Relaxed point defects in BaSr11Fe8O24 (C2/m)

Each is one defect in a periodic cell, named by the atoms that it adds and removes. Nearby atoms may have rearranged, and its site needn't be the most stable one. Unless it was free, the lattice is the bulk crystal's, which may come from another functional.

One interstitial O atom (BaFe8O25Sr11, net moment 0.8 μB), relaxed in r2SCAN+U with the lattice free:
45
Lattice="2.7603 -0.0078 -10.1423 -2.7442 -5.5049 -10.1423 -2.772 5.517 -10.1413" pbc="T T T"
Sr -2.756 -0.02 -26.749
O -2.699 -0.021 -24.265
Fe -2.712 -0.02 -22.379
O -1.335 -1.416 -21.969
O -1.338 1.368 -21.989
O -1.338 -1.405 -18.6
O -1.356 1.356 -18.64
O -4.091 -1.419 -18.51
O -4.107 1.394 -18.483
O -1.328 -4.099 -18.396
O -1.356 4.062 -18.396
Fe -2.707 -0.018 -18.199
Fe 0.007 2.708 -18.151
Fe 0.023 -2.761 -18.146
Sr -2.738 -2.788 -16.625
Sr 0.05 -0.027 -16.579
Sr -2.751 2.752 -16.621
O 0.026 -2.718 -16.254
O -2.663 -0.014 -16.31
O 0 2.668 -16.26
O -2.742 -2.748 -14.183
O -2.745 2.707 -14.168
O 0.003 -0.025 -13.985
Sr -2.715 -0.013 -13.85
Sr 0.029 -2.77 -13.818
Sr 0.001 2.719 -13.822
Fe -2.735 -2.761 -12.312
Fe -2.749 2.723 -12.284
O 1.473 -1.51 -12.055
Fe 0.01 -0.022 -12.102
O 1.36 1.349 -12.094
O -1.343 -1.375 -12.049
O -1.453 1.436 -11.991
O -1.33 -4.112 -11.917
O -1.356 4.074 -11.93
O 0.015 -0.021 -10.287
Sr 0.034 -2.683 -10.137
Sr -2.654 -0.017 -10.141
Ba 2.735 -0.029 -10.14
Sr 0.014 2.636 -10.133
O -1.403 -1.432 -8.345
O -1.405 1.379 -8.33
Fe 0.002 -0.026 -8.138
O -0.026 -0.031 -6.174
Sr 0.006 -0.031 -3.713
